Relaxed structures from a DFT study of these cases:
- rutile TiO2 with 2 Pb for Ti and 2 O vacancies in 8 formula units; lowest arrangement found, stress-free
- anatase TiO2 with 2 Pb for Ti and 2 O vacancies in 8 formula units; lowest arrangement found, stress-free
- α-PbO2-type TiO2 with 2 Pb for Ti and 2 O vacancies in 8 formula units; lowest arrangement found, stress-free
- brookite TiO2 with 2 Pb for Ti and 2 O vacancies in 8 formula units; lowest arrangement found, stress-free

They can include metastable forms, forms that only their symmetry keeps from distorting, and reference structures, such as a clean host or a free molecule. Many lattices were held, and may come from another functional. Learned potentials proposed many of the starting structures, and made any amorphous part.

A crystal, started in the rutile structure (PbTi3O7), relaxed in PBEsol with the lattice free:
{"group": "Cm", "cell": {"a": 13.799, "b": 6.374, "c": 6.734, "beta": 118.16}, "sites": [["O", "2a", 0.122, 0.5, 0.3967], ["O", "2a", 0.1243, 0.5, 0.7963], ["O", "2a", 0.3589, 0.5, 0.6287], ["O", "2a", 0.3609, 0.5, 0.0605], ["O", "2a", 0.3803, 0, 0.1646], ["O", "2a", 0.382, 0, 0.5667], ["O", "4b", 0, 0.3014, 0.9766], ["O", "4b", 0.2387, 0.2845, 0.222], ["O", "4b", 0.2547, 0.1985, 0.7437], ["O", "4b", 0.4872, 0.3016, 0.4613], ["Pb", "2a", 0.0425, 0, 0.2142], ["Pb", "2a", 0.1051, 0, 0.7689], ["Ti", "2a", 0.0208, 0.5, 0.4911], ["Ti", "2a", 0.1061, 0.5, 0.0795], ["Ti", "2a", 0.2673, 0.5, 0.7614], ["Ti", "2a", 0.2867, 0, 0.2765], ["Ti", "2a", 0.3549, 0.5, 0.359], ["Ti", "2a", 0.3647, 0, 0.8426]]}

A crystal, started in the rutile structure (PbTi3O7), relaxed in r2SCAN+rVV10 with the lattice free:
{"group": "Cm", "cell": {"a": 13.808, "b": 6.379, "c": 6.723, "beta": 118.27}, "sites": [["O", "2a", 0.1227, 0.5, 0.3991], ["O", "2a", 0.1244, 0.5, 0.797], ["O", "2a", 0.3612, 0.5, 0.631], ["O", "2a", 0.3621, 0.5, 0.0608], ["O", "2a", 0.3795, 0, 0.1642], ["O", "2a", 0.3817, 0, 0.5656], ["O", "4b", 0.2389, 0.2855, 0.2224], ["O", "4b", 0.2542, 0.1988, 0.7417], ["O", "4b", 0.4879, 0.3018, 0.4623], ["O", "4b", 0.4997, 0.1984, 0.9767], ["Pb", "2a", 0.0432, 0, 0.2157], ["Pb", "2a", 0.1035, 0, 0.7696], ["Ti", "2a", 0.0205, 0.5, 0.4911], ["Ti", "2a", 0.1057, 0.5, 0.0791], ["Ti", "2a", 0.2677, 0.5, 0.7592], ["Ti", "2a", 0.2855, 0, 0.2755], ["Ti", "2a", 0.3548, 0.5, 0.3579], ["Ti", "2a", 0.3639, 0, 0.8422]]}

A crystal, started in the rutile structure (PbTi3O7), relaxed in LDA with the lattice free:
{"group": "Cm", "cell": {"a": 13.661, "b": 6.328, "c": 6.655, "beta": 118.42}, "sites": [["O", "2a", 0.1234, 0.5, 0.7983], ["O", "2a", 0.1248, 0.5, 0.4024], ["O", "2a", 0.3604, 0.5, 0.0597], ["O", "2a", 0.3616, 0.5, 0.6313], ["O", "2a", 0.3789, 0, 0.1645], ["O", "2a", 0.3831, 0, 0.5686], ["O", "4b", 0.2381, 0.2855, 0.2223], ["O", "4b", 0.2532, 0.1984, 0.7418], ["O", "4b", 0.4877, 0.3015, 0.4603], ["O", "4b", 0.499, 0.1982, 0.9787], ["Pb", "2a", 0.0427, 0, 0.211], ["Pb", "2a", 0.107, 0, 0.77], ["Ti", "2a", 0.0201, 0.5, 0.4913], ["Ti", "2a", 0.1073, 0.5, 0.0809], ["Ti", "2a", 0.2664, 0.5, 0.7526], ["Ti", "2a", 0.2846, 0, 0.277], ["Ti", "2a", 0.3561, 0.5, 0.3553], ["Ti", "2a", 0.3654, 0, 0.845]]}

A crystal, started in the columbite structure (PbTi3O7), loosely relaxed in PBEsol with the lattice free:
{"group": "P-1", "cell": {"a": 5.386, "b": 7.226, "c": 7.422, "alpha": 91.99, "beta": 94.08, "gamma": 107.71}, "sites": [["O", "2i", 0.0547, 0.3603, 0.8983], ["O", "2i", 0.0661, 0.1932, 0.6027], ["O", "2i", 0.1344, 0.9329, 0.857], ["O", "2i", 0.206, 0.4303, 0.253], ["O", "2i", 0.2151, 0.6062, 0.6171], ["O", "2i", 0.4586, 0.8216, 0.3312], ["O", "2i", 0.477, 0.7272, 0.9734], ["Pb", "2i", 0.3059, 0.1556, 0.3488], ["Ti", "2i", 0.1261, 0.6736, 0.8867], ["Ti", "2i", 0.1417, 0.6406, 0.3758], ["Ti", "2i", 0.2867, 0.1905, 0.8247]]}

A crystal, started in the columbite structure (PbTi3O7), loosely relaxed in PBEsol with the lattice free:
{"group": "P2_1", "cell": {"a": 7.269, "b": 5.006, "c": 7.274, "beta": 100.93}, "sites": [["O", "2a", 0.0732, 0.554, 0.9216], ["O", "2a", 0.2011, 0.0556, 0.8674], ["O", "2a", 0.2012, 0.4477, 0.3079], ["O", "2a", 0.3061, 0.9209, 0.1935], ["O", "2a", 0.3083, 0.6347, 0.6654], ["O", "2a", 0.4047, 0.0781, 0.5499], ["O", "2a", 0.4255, 0.4183, 0.0503], ["Pb", "2a", 0.1184, 0.2794, 0.608], ["Ti", "2a", 0.1599, 0.2277, 0.0928], ["Ti", "2a", 0.3444, 0.7483, 0.9193], ["Ti", "2a", 0.368, 0.7206, 0.4155]]}

A crystal, started in the columbite structure (14 O, 2 Pb and 6 Ti atoms), loosely relaxed in PBEsol with the lattice free:
22
Lattice="-0.0419 -0.2552 5.2273 4.581 5.2762 -0.3241 -4.8272 5.4823 -0.2458" pbc="T T T"
O -1.517 7.514 -0.174
O -0.95 4.803 -0.015
O 3.694 4.743 0.41
O -1.525 2.131 0.47
Ti 2.248 3.391 1.114
Pb 0.124 6.526 1.144
Pb -2.59 4.265 1.386
Ti -0.505 1.266 1.773
O 1.246 1.658 1.887
O 0.986 4.305 1.928
O -1.459 8.471 2.474
O -1.346 5.657 2.723
O -1.161 2.816 2.866
O 3.342 5.637 2.864
Ti -2.471 6.962 3.523
Ti -0.451 9.646 3.697
Ti 0.019 4.224 3.758
Ti 2.249 7.049 3.77
O 0.946 8.405 3.806
O -3.77 5.703 3.986
O 1.021 5.761 4.091
O 1.258 3.049 4.581

A crystal, started in the columbite structure (14 O, 2 Pb and 6 Ti atoms), loosely relaxed in PBEsol with the lattice free:
22
Lattice="-0.0847 0.2022 5.123 5.2929 5.8585 0.1459 -4.5994 5.2826 0.3047" pbc="T T T"
O -1.178 2.05 0.289
O 3.826 4.821 0.311
O -1.321 4.769 0.501
Ti -2.749 3.946 1.243
O -0.765 7.498 1.214
Ti 0.057 1.215 1.437
O 1.464 5.198 1.41
Ti 2.871 3.844 1.495
O 1.301 2.489 1.629
Ti 0.703 6.744 2.008
O 1.944 8.068 2.331
O -3.731 4.902 2.6
O -1.434 3.696 2.918
O 4.228 6.802 3.173
O -0.911 9.282 3.349
O 0.225 6.33 3.674
Ti 3.103 8.226 3.892
Ti 0.334 10.435 4.316
Pb -1.922 6.867 4.407
Pb 0.386 4.212 4.497
O 1.661 9.12 4.926
O -3.884 5.679 5.392

A crystal, started in the columbite structure (14 O, 2 Pb and 6 Ti atoms), relaxed in PBEsol with the lattice free:
22
Lattice="0.2112 -0.1298 5.1199 5.1352 5.6927 0.0518 -4.6631 5.2997 -0.3454" pbc="T T T"
O 1.886 8.664 -0.149
O -1.137 1.833 0.334
O -0.826 4.609 0.282
Pb 2.706 4.045 0.775
Ti -1.896 3.497 1.148
Pb 0.239 6.793 1.234
Ti 0.239 0.973 1.3
O 1.6 2.006 1.833
O -3.183 4.817 1.959
O 1.168 5.005 2.217
O 1.99 7.869 2.511
O -0.918 3.327 2.791
O 4.292 6.303 2.797
Ti -2.67 6.528 3.219
O -0.986 6.127 3.359
O -0.385 8.986 3.474
Ti 1.251 9.393 3.488
Ti 0.325 4.337 3.652
Ti 3.022 7.058 3.939
O 1.503 2.922 4.288
O -3.581 5.381 4.456
O 1.971 5.756 4.634

A crystal, started in the columbite structure (14 O, 2 Pb and 6 Ti atoms), loosely relaxed in r2SCAN+rVV10 with the lattice free:
22
Lattice="0.1794 -0.1302 5.1219 5.0419 5.6523 0.0224 -4.6401 5.3193 -0.3174" pbc="T T T"
O 1.78 8.622 -0.175
O -1.144 1.828 0.343
O -0.847 4.586 0.289
Pb 2.698 4.072 0.827
Ti -1.917 3.488 1.163
Pb 0.143 6.758 1.197
Ti 0.237 0.969 1.3
O 1.59 2.014 1.849
O -3.188 4.83 1.973
O 1.127 4.986 2.196
O 1.875 7.84 2.486
O -0.945 3.321 2.818
O 4.184 6.268 2.768
Ti -2.667 6.559 3.268
O -0.988 6.128 3.397
O -0.505 8.972 3.393
Ti 1.126 9.373 3.462
Ti 0.313 4.338 3.666
Ti 2.91 7.028 3.903
O 1.464 2.911 4.331
O -3.597 5.399 4.481
O 1.865 5.718 4.619

A crystal, started in the columbite structure (14 O, 2 Pb and 6 Ti atoms), loosely relaxed in LDA with the lattice free:
22
Lattice="0.1724 -0.1223 5.0602 4.9721 5.5552 0.0238 -4.6014 5.2509 -0.3021" pbc="T T T"
O 1.717 8.492 -0.168
O -1.151 1.805 0.336
O -0.842 4.524 0.302
Pb 2.682 4.018 0.836
Ti -1.919 3.436 1.173
Pb 0.11 6.657 1.168
Ti 0.242 0.989 1.286
O 1.606 2.01 1.84
O -3.157 4.796 1.967
O 1.106 4.905 2.164
O 1.817 7.735 2.445
O 4.12 6.15 2.734
O -0.942 3.237 2.797
Ti -2.634 6.47 3.247
O -0.562 8.809 3.327
O -0.964 6.008 3.373
Ti 1.059 9.24 3.422
Ti 0.309 4.286 3.644
Ti 2.86 6.938 3.849
O 1.434 2.855 4.31
O -3.586 5.334 4.445
O 1.81 5.63 4.555

A crystal, started in the brookite structure (PbTi3O7), loosely relaxed in PBEsol with the lattice free:
{"group": "P2_1", "cell": {"a": 5.354, "b": 9.504, "c": 5.543, "beta": 90.06}, "sites": [["O", "2a", 0.0156, 0.0682, 0.1214], ["O", "2a", 0.0749, 0.5167, 0.3273], ["O", "2a", 0.143, 0.2345, 0.524], ["O", "2a", 0.2776, 0.2946, 0.0198], ["O", "2a", 0.3571, 0.771, 0.627], ["O", "2a", 0.4149, 0.4794, 0.6198], ["O", "2a", 0.4389, 0.0245, 0.8442], ["Pb", "2a", 0.3136, 0.8641, 0.1474], ["Ti", "2a", 0.1617, 0.6151, 0.6147], ["Ti", "2a", 0.1784, 0.1358, 0.8366], ["Ti", "2a", 0.3284, 0.3653, 0.3385]]}

A crystal, started in the brookite structure (PbTi3O7), loosely relaxed in PBEsol with the lattice free:
{"group": "P2_1", "cell": {"a": 5.206, "b": 5.343, "c": 9.507, "beta": 93.69}, "sites": [["O", "2a", 0.0707, 0.173, 0.006], ["O", "2a", 0.207, 0.0962, 0.7042], ["O", "2a", 0.2232, 0.3358, 0.2509], ["O", "2a", 0.2584, 0.6167, 0.7928], ["O", "2a", 0.3079, 0.8271, 0.2417], ["O", "2a", 0.4416, 0.9028, 0.9642], ["O", "2a", 0.4737, 0.7677, 0.5109], ["Pb", "2a", 0.0061, 0.9814, 0.3822], ["Ti", "2a", 0.0923, 0.9098, 0.8756], ["Ti", "2a", 0.4098, 0.0898, 0.1267], ["Ti", "2a", 0.4782, 0.5576, 0.36]]}

A crystal, started in the brookite structure (PbTi3O7), relaxed in PBEsol with the lattice free:
{"group": "P2_1", "cell": {"a": 5.254, "b": 5.411, "c": 10.578, "beta": 94.45}, "sites": [["O", "2a", 0.0484, 0.1008, 0.9728], ["O", "2a", 0.12, 0.2832, 0.7705], ["O", "2a", 0.1291, 0.4456, 0.4418], ["O", "2a", 0.2276, 0.1595, 0.2233], ["O", "2a", 0.2514, 0.8301, 0.7682], ["O", "2a", 0.3566, 0.6611, 0.2212], ["O", "2a", 0.4562, 0.8676, 0.0245], ["Pb", "2a", 0.3803, 0.505, 0.6427], ["Ti", "2a", 0.0837, 0.4585, 0.2817], ["Ti", "2a", 0.1395, 0.9069, 0.1161], ["Ti", "2a", 0.3696, 0.0696, 0.8854]]}

A crystal, started in the brookite structure (PbTi3O7), loosely relaxed in r2SCAN+rVV10 with the lattice free:
{"group": "P2_1", "cell": {"a": 5.226, "b": 5.431, "c": 10.038, "beta": 90.34}, "sites": [["O", "2a", 0.0485, 0.091, 0.969], ["O", "2a", 0.0803, 0.4505, 0.4631], ["O", "2a", 0.1561, 0.2861, 0.7609], ["O", "2a", 0.2009, 0.1624, 0.2312], ["O", "2a", 0.2848, 0.8309, 0.7524], ["O", "2a", 0.3258, 0.6635, 0.2322], ["O", "2a", 0.4562, 0.8641, 0.0242], ["Pb", "2a", 0.4211, 0.5054, 0.6227], ["Ti", "2a", 0.0474, 0.4588, 0.2956], ["Ti", "2a", 0.1227, 0.9084, 0.1225], ["Ti", "2a", 0.3875, 0.0669, 0.8798]]}

A crystal, started in the brookite structure (PbTi3O7), loosely relaxed in LDA with the lattice free:
{"group": "P2_1", "cell": {"a": 5.176, "b": 5.356, "c": 10.032, "beta": 91.02}, "sites": [["O", "2a", 0.0496, 0.0939, 0.968], ["O", "2a", 0.0917, 0.4504, 0.4617], ["O", "2a", 0.1518, 0.2855, 0.7612], ["O", "2a", 0.202, 0.1649, 0.2288], ["O", "2a", 0.2828, 0.83, 0.7525], ["O", "2a", 0.3302, 0.666, 0.2323], ["O", "2a", 0.4533, 0.8598, 0.0237], ["Pb", "2a", 0.4209, 0.5039, 0.6247], ["Ti", "2a", 0.0509, 0.4607, 0.2945], ["Ti", "2a", 0.1239, 0.9063, 0.121], ["Ti", "2a", 0.3859, 0.0666, 0.8797]]}
